Relaxed structures: I4/mcm SrS2(100) on Cmc21 K2S3(110)

1 cell of SrS2(100) on 1 of K2S3(110), with [010] along [1-10]; the film is strained by +0.4% and −3.8% in the plane and +1.1% along its normal. The learned potential PET-MAD placed the film on the substrate, for up to three pairs of terminations. DFT then relaxed up to 6 Å on each side of the interface, with the rest of the substrate held and the rest of the film rigid, and the same atoms of each slab alone.

The interface (16 K, 48 S and 12 Sr atoms), relaxed in r2SCAN+rVV10:
76
Lattice="6.1305 0 0 0 7.3464 0 0 0 56" pbc="T T F"
S 2.32 0.836 7.333
K 5.366 0.17 7.433
S 1.277 2.196 8.5
K 1.996 5.571 9.183
S 5.08 4.868 9.313
S 0.63 1.19 10.217
K 3.714 2.012 10.336
S 4.521 6.028 10.961
S 3.162 4.857 12.043
K 0.095 3.683 12.271
K 1.27 0.01 13.13
S 4.366 1.186 13.345
S 3.016 2.363 14.417
K 3.821 5.715 15.009
S 0.783 4.859 15.221
S 2.392 1.186 16.023
K 5.485 2.042 16.235
S 0.159 6.037 16.828
S 4.94 4.859 17.9
K 1.905 3.683 18.115
K 3.087 0.01 18.985
S 0.052 1.186 19.2
S 4.833 2.363 20.272
K 5.638 5.715 20.864
S 2.6 4.859 21.076
S 4.21 1.186 21.878
K 1.171 2.042 22.09
S 1.976 6.037 22.683
S 0.626 4.859 23.755
K 3.723 3.683 23.97
K 4.879 7.341 24.813
S 1.88 1.185 25.057
S 0.48 2.342 26.1
K 1.205 5.711 26.801
S 4.212 4.829 26.912
S 5.989 1.132 27.689
K 2.934 1.903 27.993
S 3.796 6.008 28.581
K 5.575 3.664 29.493
S 2.424 4.956 29.79
S 4.522 1.595 31.574
S 0.086 5.356 31.838
Sr 2.37 7.054 32.457
Sr 2.378 3.484 32.559
S 6.095 1.607 33.002
S 4.671 5.279 33.256
S 3.06 1.584 34.759
S 1.642 5.293 34.807
Sr 5.418 3.435 35.508
Sr 5.418 7.12 35.504
S 1.593 1.601 36.267
S 3.108 5.279 36.316
S 4.673 1.604 37.855
S 0.02 5.277 37.855
Sr 2.345 3.441 38.599
Sr 2.348 7.113 38.6
S 0.021 1.603 39.343
S 4.673 5.276 39.343
S 3.086 1.604 40.94
S 1.607 5.277 40.94
Sr 5.413 3.44 41.684
Sr 5.411 7.114 41.683
S 1.608 1.603 42.428
S 3.086 5.277 42.428
S 4.644 1.605 43.992
S 0.054 5.28 43.991
Sr 2.347 3.441 44.791
Sr 2.35 7.114 44.792
S 6.119 1.604 45.488
S 4.709 5.279 45.49
S 3.007 1.606 47.194
S 1.691 5.277 47.196
Sr 5.414 3.44 47.742
Sr 5.416 7.114 47.741
S 1.481 1.606 48.648
S 3.22 5.278 48.65

The strained slab of I4/mcm SrS2(100) alone (24 S and 12 Sr atoms), relaxed in r2SCAN+rVV10:
36
Lattice="6.1305 0 0 0 7.3464 0 0 0 30.24" pbc="T T F"
S 4.527 1.603 6.63
S 0.162 5.276 6.63
Sr 2.344 3.439 7.542
Sr 2.345 7.112 7.543
S 6.073 1.603 8.076
S 4.746 5.276 8.076
S 3.043 1.602 9.779
S 1.645 5.276 9.778
Sr 5.409 3.439 10.466
Sr 5.409 7.112 10.466
S 1.57 1.602 11.276
S 3.118 5.276 11.276
S 4.669 1.602 12.834
S 0.017 5.276 12.834
Sr 2.342 3.439 13.578
Sr 2.344 7.112 13.579
S 0.017 1.602 14.322
S 4.67 5.274 14.323
S 3.082 1.603 15.919
S 1.604 5.275 15.919
Sr 5.41 3.438 16.663
Sr 5.407 7.112 16.663
S 1.604 1.601 17.407
S 3.083 5.275 17.407
S 4.64 1.603 18.971
S 0.05 5.278 18.97
Sr 2.344 3.439 19.771
Sr 2.346 7.112 19.771
S 6.115 1.603 20.468
S 4.705 5.277 20.469
S 3.004 1.604 22.173
S 1.688 5.275 22.175
Sr 5.41 3.438 22.721
Sr 5.413 7.113 22.72
S 1.478 1.604 23.627
S 3.217 5.276 23.629
